Relaxed structures from a DFT study of the aqueous equilibrium [Hf(OH)(H2O)7]³⁺ ⇌ [Hf(OH)2(H2O)6]²⁺ + H⁺

They can include metastable forms and fragments. Learned potentials proposed many of the starting structures.

A dissolved species (15 H, 1 Hf and 8 O atoms, charge +3, singlet), relaxed in B3LYP-D4 in a continuum of water:
24
pbc="F F F"
Hf -0.081 0.135 0.158
O 0.756 -2.051 0.059
O 1.988 0.323 0.962
O -1.482 1.052 -1.381
O -0.099 -0.846 2.208
O 0.864 2.118 -0.517
O 0.746 -0.239 -1.922
O -1.792 -1.292 -0.097
O -1.082 1.35 1.361
H 0.43 -2.638 -0.644
H 1.719 -2.173 0.094
H 2.326 -0.317 1.611
H 2.728 0.582 0.387
H -2.284 1.488 -1.046
H -1.743 0.547 -2.17
H -0.109 -1.815 2.276
H -0.753 -0.495 2.837
H 1.091 2.737 0.199
H 0.327 2.624 -1.151
H 0.847 0.48 -2.569
H 1.502 -0.837 -2.044
H -2.687 -0.932 -0.22
H -1.872 -2.045 0.513
H -1.337 2.246 1.094

A dissolved species (13 H, 1 Hf and 7 O atoms, charge +3, singlet), relaxed in B3LYP-D4 in a continuum of water:
21
pbc="F F F"
Hf -0.215 0.222 -0.019
O -1.651 1.442 0.232
O -1.447 -1.611 -0.326
O 1.208 1.51 -1.144
O 1.154 1.258 1.424
O -0.721 0.138 -2.203
O 1.414 -1.302 -0.103
O -0.672 -0.69 1.98
H -2.388 2.026 0.44
H -0.006 -1.247 2.42
H 1.307 2.216 1.345
H -1.587 -2.23 0.41
H 2.143 1.636 -0.909
H 2.363 -1.126 0.005
H -0.214 -0.446 -2.795
H 1.124 1.62 -2.107
H 1.283 -2.265 -0.088
H -1.435 -2.124 -1.152
H -1.658 0.045 -2.45
H -1.08 -0.132 2.665
H 1.077 1.062 2.374

A dissolved species (11 H, 1 Hf and 6 O atoms, charge +3, singlet), relaxed in B3LYP-D4 in a continuum of water:
18
pbc="F F F"
Hf -0.049 0.185 -0.299
O -0.199 1.118 -1.938
O -1.309 -1.46 -0.919
O -0.089 -0.789 1.699
O -1.655 1.321 0.603
O 1.598 -1.18 -0.72
O 1.494 1.469 0.509
H 2.526 -1.025 -0.471
H -2.129 2.043 0.154
H -1.63 -1.607 -1.825
H 0.517 -1.501 1.967
H -0.344 1.625 -2.745
H 1.956 1.331 1.355
H -1.985 1.247 1.515
H -1.516 -2.244 -0.381
H -0.648 -0.564 2.462
H 1.493 -2.116 -0.965
H 1.97 2.147 -0.001

A dissolved species (15 H, 1 Hf and 8 O atoms, charge +3, singlet), relaxed in B3LYP-D4 in a continuum of water:
24
pbc="F F F"
Hf -0.065 0.213 -0.135
O 1.15 -0.847 1.453
O -0.283 1.834 -1.252
O 0.387 1.781 1.482
O -1.875 -0.143 -1.444
O 0.746 -1.04 -1.798
O 2.122 0.787 -0.375
O -0.941 -1.944 0.184
O -1.837 0.498 1.196
H -2.675 0.049 0.994
H 1.3 2.117 1.471
H 1.796 -0.386 2.014
H 0.236 2.637 -1.104
H -0.348 -2.704 0.061
H 2.831 0.131 -0.26
H -2.152 -1.046 -1.671
H 0.199 -1.718 -2.231
H 2.346 1.31 -1.163
H -1.742 0.517 2.164
H -0.187 2.567 1.472
H -1.455 -2.122 0.989
H 0.745 -1.542 1.997
H 1.664 -1.36 -1.806
H -1.963 0.412 -2.237

A dissolved species with 12 outer waters (39 H, 1 Hf and 20 O atoms, charge +3, singlet), relaxed in B3LYP-D4 in a continuum of water:
60
pbc="F F F"
Hf -0.775 0.746 -0.582
O -0.095 0.464 1.562
O -0.75 1.998 -2.207
O -0.641 2.833 0.328
O -2.511 0.028 -1.953
O 0.131 -0.712 -2.012
O 1.417 1.103 -0.555
O -1.437 -1.329 0.1
O -2.692 1.187 0.428
H -3.434 0.516 0.441
H 0.242 3.281 0.343
H 0.535 1.122 1.956
H -0.777 2.945 -2.006
H -0.775 -2.082 0.051
H 2.019 0.465 -0.07
H -2.448 -0.899 -2.29
H -0.457 -1.408 -2.402
H 1.8 1.303 -1.446
H -2.684 1.665 1.291
H -1.046 2.965 1.216
H -1.863 -1.383 0.969
H 0.237 -0.429 1.834
H 1.004 -1.152 -1.823
H -2.528 0.602 -2.736
O 2.331 -2.106 -1.417
H 2.975 -2.391 -2.083
H 2.829 -1.612 -0.726
O -2.192 2.77 2.575
H -2.78 3.498 2.833
H -1.87 2.385 3.406
O 2.99 -0.611 0.741
H 2.395 -1.091 1.361
H 3.575 -0.055 1.313
O 1.769 4.047 0.586
H 1.794 5.007 0.721
H 2.444 3.86 -0.087
O 4.269 1.148 2.379
H 4.616 0.787 3.209
H 3.402 1.555 2.613
O -4.682 -0.568 0.458
H -4.981 -0.781 1.357
H -4.382 -1.416 0.091
O 1.71 2.193 2.641
H 1.444 2.592 3.483
H 1.771 2.94 2
O 0.272 -3.352 -0.005
H 1.019 -3.088 -0.586
H -0.272 -3.994 -0.513
O 1.031 -1.913 2.218
H 0.723 -2.633 1.627
H 1.073 -2.281 3.113
O -1.763 -2.41 -2.91
H -1.746 -3.287 -2.454
H -1.86 -2.597 -3.856
O -1.527 -4.797 -1.542
H -2.315 -5.114 -1.072
H -1.236 -5.55 -2.082
O 1.845 1.899 -3.098
H 1.997 1.192 -3.743
H 0.862 1.946 -2.993

A dissolved species with 12 outer waters (39 H, 1 Hf and 20 O atoms, charge +3, singlet), relaxed in B3LYP-D4 in a continuum of water:
60
pbc="F F F"
Hf -0.408 0.491 -0.66
O 0.716 -0.436 1.062
O -0.582 2.064 -1.984
O 0.05 2.299 0.635
O -2.162 -0.057 -2.03
O 0.42 -0.878 -2.157
O 1.815 0.992 -0.891
O -1.409 -1.542 -0.04
O -2.189 0.965 0.529
H -3.032 0.425 0.483
H 0.979 2.604 0.774
H 1.362 0.103 1.6
H -0.525 2.936 -1.566
H -0.978 -2.411 -0.253
H 2.411 0.214 -0.991
H -2.267 -1.006 -2.219
H -0.134 -1.619 -2.54
H 1.985 1.546 -1.699
H -2.127 1.377 1.428
H -0.428 2.419 1.493
H -1.606 -1.577 0.915
H 0.12 -0.87 1.736
H 1.368 -1.169 -2.106
H -2.212 0.423 -2.899
O -0.991 -1.452 2.838
H -0.737 -0.792 3.527
H -0.748 -2.317 3.202
O 2.983 -1.378 -1.594
H 2.898 -2.072 -0.898
H 3.736 -1.61 -2.156
O 2.541 3.219 1.285
H 3.234 3.227 0.605
H 2.569 4.098 1.695
O -1.54 2.213 2.796
H -1.973 2.959 3.237
H -1.046 1.7 3.485
O -1.203 -2.798 -2.939
H -0.915 -3.438 -2.252
H -1.059 -3.234 -3.793
O 2.279 0.916 2.742
H 3.125 0.512 2.99
H 2.497 1.782 2.324
O 0.019 0.628 4.314
H 0.898 0.763 3.885
H 0.163 0.713 5.269
O 1.866 2.465 -3.151
H 0.897 2.36 -2.996
H 2.06 1.929 -3.935
O -2.073 1.607 -4.142
H -1.528 1.311 -4.887
H -1.434 1.975 -3.477
O -4.446 -0.408 0.405
H -4.263 -1.357 0.315
H -4.973 -0.332 1.216
O 2.051 -2.879 0.439
H 2.525 -3.255 1.197
H 1.637 -2.049 0.762
O -0.251 -3.922 -0.607
H 0.639 -3.717 -0.231
H -0.601 -4.661 -0.086

A dissolved species with 12 outer waters (39 H, 1 Hf and 20 O atoms, charge +3, singlet), relaxed in B3LYP-D4 in a continuum of water:
60
pbc="F F F"
Hf -0.127 0.361 -0.459
O 0.433 -0.37 1.566
O 0.3 1.813 -1.837
O 0.211 2.204 0.846
O -1.63 -0.002 -2.168
O 0.807 -1.208 -1.754
O 2.203 0.434 -0.249
O -1.287 -1.594 -0.06
O -2.071 1.07 0.265
H -2.912 0.648 -0.068
H 0.634 2.082 1.728
H 0.994 0.168 2.174
H 0.809 2.596 -1.556
H -0.714 -2.378 0.12
H 2.542 -0.455 0
H -1.617 -0.907 -2.558
H 0.217 -1.835 -2.239
H 2.599 0.632 -1.143
H -2.179 1.213 1.242
H 0.727 2.93 0.407
H -1.934 -1.557 0.688
H 0.073 -1.135 2.089
H 1.533 -1.733 -1.326
H -1.593 0.637 -2.928
O 1.736 1.517 2.997
H 2.556 1.903 2.613
H 1.702 1.769 3.932
O -0.509 -2.428 3.012
H -1.472 -2.237 2.904
H -0.326 -2.436 3.963
O -2.903 -1.509 2.167
H -2.919 -0.584 2.502
H -3.811 -1.841 2.228
O -1.265 1.97 -3.971
H -0.799 1.702 -4.778
H -0.557 2.091 -3.284
O -2.482 1.142 2.915
H -1.704 1.246 3.486
H -3.151 1.749 3.272
O 0.394 -3.625 0.756
H 0.225 -4.568 0.613
H 0.139 -3.433 1.687
O 1.83 3.881 -0.485
H 1.759 4.842 -0.385
H 2.615 3.603 0.039
O -1.127 -2.535 -3.096
H -1.038 -2.73 -4.042
H -1.564 -3.308 -2.706
O 2.615 -2.308 -0.112
H 1.941 -2.904 0.297
H 3.37 -2.864 -0.357
O -4.233 0.005 -0.87
H -3.661 -0.22 -1.626
H -4.502 -0.85 -0.498
O 2.885 1.146 -2.746
H 1.927 1.347 -2.798
H 3.02 0.395 -3.345
O 3.56 2.437 1.156
H 4.525 2.357 1.124
H 3.21 1.664 0.658

A dissolved species with 12 outer waters (39 H, 1 Hf and 20 O atoms, charge +3, singlet), relaxed in B3LYP-D4 in a continuum of water:
60
pbc="F F F"
Hf -0.609 0.846 0.03
O 0.287 -0.516 1.575
O -0.531 2.682 -0.881
O 0.187 2.146 1.743
O -2.513 1.089 -1.26
O -0.157 -0.181 -1.881
O 1.604 0.943 -0.282
O -1.844 -1.096 0.065
O -2.247 1.276 1.45
H -3.178 0.988 1.226
H 1.154 2.388 1.811
H 1.17 -0.312 1.986
H -0.169 3.407 -0.351
H -1.413 -1.928 -0.292
H 2.221 0.174 -0.195
H -2.706 0.362 -1.9
H -0.914 -0.546 -2.411
H 1.88 1.473 -1.067
H -2.069 0.965 2.381
H -0.324 2.936 1.972
H -2.22 -1.33 0.927
H 0.176 -1.511 1.603
H 0.565 -0.87 -1.887
H -2.436 1.908 -1.776
O 2.783 2.681 2.009
H 3.154 3.043 1.159
H 3.003 3.328 2.696
O 3.673 3.717 -0.332
H 3.089 3.431 -1.069
H 4.562 3.428 -0.589
O 1.619 -2.172 -1.761
H 2.265 -1.93 -1.058
H 2.142 -2.404 -2.543
O -1.528 0.14 3.755
H -1.165 0.72 4.442
H -0.751 -0.182 3.256
O -2.432 -0.946 -3.087
H -2.57 -0.734 -4.023
H -2.613 -1.912 -2.993
O 1.844 2.779 -2.244
H 1.891 2.581 -3.192
H 0.886 2.833 -2.008
O 3.302 -1.134 0.167
H 4.217 -0.973 -0.109
H 3.262 -0.898 1.124
O 2.733 -0.009 2.576
H 2.874 0.962 2.455
H 2.945 -0.208 3.501
O -0.729 -3.322 -0.857
H 0.102 -3.041 -1.3
H -1.365 -3.582 -1.559
O -0.007 -3.144 1.792
H 0.827 -3.599 1.985
H -0.268 -3.444 0.894
O -4.76 0.537 0.939
H -4.784 -0.195 0.302
H -5.199 0.189 1.731
O -2.735 -3.664 -2.74
H -2.604 -4.2 -3.539
H -3.576 -3.972 -2.365

A dissolved species with 12 outer waters (37 H, 1 Hf and 19 O atoms, charge +3, singlet), relaxed in B3LYP-D4 in a continuum of water:
57
pbc="F F F"
Hf -0.946 0.975 0.615
O -2.504 1.947 1.21
O -1.912 -0.937 -0.038
O 0.046 2.781 -0.226
O 0.445 1.705 2.2
O -1.606 1.21 -1.493
O 0.871 -0.032 -0.127
O -1.189 -0.402 2.343
H -3.26 2.476 1.481
H -0.572 -1.195 2.329
H 1.14 2.372 1.978
H -2.013 -1.643 0.619
H 0.872 3.143 0.18
H 1.781 0.358 -0.093
H -1.013 0.837 -2.188
H 0.171 2.859 -1.217
H 0.954 -1.012 -0.281
H -1.675 -1.367 -0.911
H -2.538 0.919 -1.714
H -1.151 -0.056 3.278
H 0.915 1.002 2.733
O -1.081 -2.067 -2.272
H -0.724 -1.323 -2.814
H -1.68 -2.568 -2.846
O 3.353 1.049 -0.028
H 3.972 0.523 0.506
H 3.773 1.121 -0.901
O 0.581 -2.363 2.281
H 0.722 -2.605 1.341
H 0.366 -3.195 2.768
O -0.038 -4.578 3.76
H -0.773 -5.107 3.411
H 0.692 -5.21 3.857
O -0.701 0.273 -6.033
H -0.471 -0.525 -6.535
H -0.305 1.002 -6.537
O 0.926 -2.672 -0.491
H 1.721 -3.064 -0.883
H 0.234 -2.693 -1.191
O 2.303 3.299 1.113
H 2.829 4.076 1.354
H 2.908 2.624 0.726
O 0.042 0.202 -3.443
H 0.973 -0.063 -3.38
H -0.182 0.222 -4.412
O 0.502 3.002 -2.844
H 0.441 2.084 -3.182
H 1.419 3.273 -3.005
O -4.104 0.499 -2.032
H -4.291 -0.381 -1.666
H -4.302 0.42 -2.978
O -0.768 0.368 4.879
H 0.181 0.152 4.762
H -1.096 -0.267 5.534
O 1.665 -0.215 3.617
H 2.626 -0.173 3.739
H 1.474 -1.059 3.145

A dissolved species with 12 outer waters (37 H, 1 Hf and 19 O atoms, charge +3, singlet), relaxed in B3LYP-D4 in a continuum of water:
57
pbc="F F F"
Hf -0.927 0.045 -0.307
O -2.525 1.226 0.033
O -1.763 -1.941 -0.688
O 0.339 1.376 -1.463
O 0.052 1.384 1.175
O -1.65 0.068 -2.425
O 0.937 -1.101 -0.109
O -1.411 -0.871 1.686
H -2.971 1.248 0.902
H -0.666 -1.03 2.327
H -0.166 2.344 1.11
H -1.634 -2.739 -0.084
H 1.097 1.904 -1.099
H 1.821 -0.63 -0.045
H -2.024 -0.734 -2.864
H 0.392 1.402 -2.461
H 1.018 -1.94 0.424
H -2.003 -2.27 -1.587
H -2.253 0.839 -2.624
H -2.103 -0.36 2.176
H 0.863 1.227 1.726
O -3.328 2.13 -2.407
H -3.188 1.999 -1.437
H -2.943 2.997 -2.608
O 1.125 -3.232 1.497
H 1.066 -2.687 2.321
H 1.945 -3.745 1.555
O 2.216 0.709 2.593
H 2.715 1.334 3.14
H 2.788 0.483 1.815
O 5.608 -0.867 -0.694
H 5.516 -1.645 -1.268
H 6.183 -1.165 0.029
O 3.235 0.174 0.171
H 4.09 -0.208 -0.144
H 3.154 1.076 -0.211
O 0.548 1.587 -4.097
H 1.421 1.326 -4.431
H -0.075 0.992 -4.545
O 0.642 -1.357 3.36
H 1.279 -0.609 3.236
H 0.491 -1.443 4.313
O 2.504 2.724 -0.631
H 2.406 3.326 0.125
H 2.916 3.255 -1.331
O -2.463 -2.371 -3.264
H -1.914 -2.865 -3.895
H -3.383 -2.59 -3.484
O -1.156 3.706 0.533
H -1.816 3.029 0.271
H -1.594 4.23 1.222
O -3.354 0.73 2.7
H -4.209 0.339 2.94
H -3.13 1.328 3.43
O -1.351 -4.082 0.753
H -0.446 -3.902 1.107
H -1.923 -4.157 1.532

A dissolved species with 12 outer waters (37 H, 1 Hf and 19 O atoms, charge +3, singlet), relaxed in B3LYP-D4 in a continuum of water:
57
pbc="F F F"
Hf -0.798 1.104 -0.366
O -2.415 2.188 -0.08
O -2.103 -0.724 -0.366
O -0.03 2.79 -1.616
O 0.822 2.122 0.75
O -1.078 0.472 -2.452
O 0.807 -0.459 -0.458
O -1.028 0.631 1.805
H -3.069 2.071 0.632
H -0.93 -0.3 2.145
H 1.606 2.479 0.263
H -2.687 -0.921 0.415
H 0.944 2.99 -1.579
H 1.397 -0.656 0.34
H -1.01 1.101 -3.21
H -0.307 2.873 -2.562
H 0.489 -1.343 -0.775
H -1.643 -1.572 -0.579
H -1.618 -0.316 -2.751
H -1.904 0.941 2.156
H 1.135 1.761 1.621
O -3.582 1.273 2.383
H -3.909 1.567 3.246
H -3.827 0.323 2.3
O 4.703 -0.609 0.199
H 4.263 -0.289 -0.622
H 5.206 -1.394 -0.07
O -1.06 -1.841 2.851
H -0.415 -2.474 2.443
H -0.888 -1.862 3.805
O 3.13 0.404 -1.851
H 2.262 0.054 -1.553
H 3.215 0.151 -2.783
O -0.425 -2.815 -0.834
H -0.346 -3.461 -1.55
H -0.012 -3.213 -0.029
O -2.512 -1.549 -3.386
H -1.983 -2.189 -3.888
H -2.918 -2.069 -2.673
O -0.839 2.533 -4.181
H -1.641 2.955 -4.527
H -0.191 2.559 -4.904
O -3.541 -1.399 1.804
H -2.756 -1.74 2.294
H -4.169 -2.134 1.732
O 2.573 2.94 -1.094
H 2.95 2.1 -1.459
H 3.24 3.636 -1.186
O 1.801 1.135 3.073
H 1.149 1.047 3.787
H 2.535 1.641 3.455
O 0.799 -3.32 1.545
H 1.505 -2.629 1.58
H 1.186 -4.131 1.908
O 2.378 -1.09 1.527
H 3.28 -0.965 1.135
H 2.256 -0.376 2.191

A dissolved species with 12 outer waters (37 H, 1 Hf and 19 O atoms, charge +3, singlet), relaxed in B3LYP-D4 in a continuum of water:
57
pbc="F F F"
Hf -0.111 0.04 -1.03
O -1.701 1.217 -1.127
O -1.113 -1.908 -1.123
O 1.379 1.171 -2.226
O 0.845 1.588 0.231
O -0.463 -0.35 -3.214
O 1.673 -1.247 -0.667
O -0.63 -0.506 1.051
H -1.95 1.964 -0.538
H 0.134 -0.754 1.641
H 0.757 2.532 -0.057
H -1.236 -2.527 -0.347
H 2.275 1.413 -1.822
H 2.454 -0.831 -0.218
H -0.774 -1.232 -3.532
H 1.532 0.849 -3.128
H 1.544 -2.118 -0.2
H -1.224 -2.423 -1.958
H -1.045 0.348 -3.631
H -1.172 0.165 1.552
H 0.817 1.607 1.229
O -2.276 -2.438 3.133
H -2.006 -1.509 3.056
H -1.848 -2.75 3.947
O -2.122 3.358 0.574
H -1.287 3.815 0.322
H -2.835 4.005 0.465
O 3.7 1.69 -1.138
H 3.78 2.61 -0.841
H 3.679 1.152 -0.315
O 1.354 -3.441 0.838
H 1.852 -4.262 0.711
H 0.395 -3.685 0.868
O -1.93 1.373 2.43
H -2.117 2.136 1.83
H -2.739 1.206 2.935
O 0.37 4.187 -0.328
H 0.921 4.833 0.142
H 0.372 4.477 -1.255
O 1.519 -1.269 2.484
H 1.446 -1.372 3.445
H 1.575 -2.178 2.109
O -1.35 -3.629 0.881
H -1.867 -4.43 0.705
H -1.708 -3.24 1.723
O 0.746 1.815 2.889
H -0.229 1.726 2.98
H 0.941 2.732 3.136
O 3.549 -0.152 0.957
H 4.363 -0.661 1.097
H 2.934 -0.432 1.676
O -2.035 1.71 -3.796
H -2.924 1.506 -4.124
H -2.105 1.688 -2.809
O -1.29 -2.898 -3.624
H -0.669 -3.563 -3.964
H -2.149 -3.108 -4.025
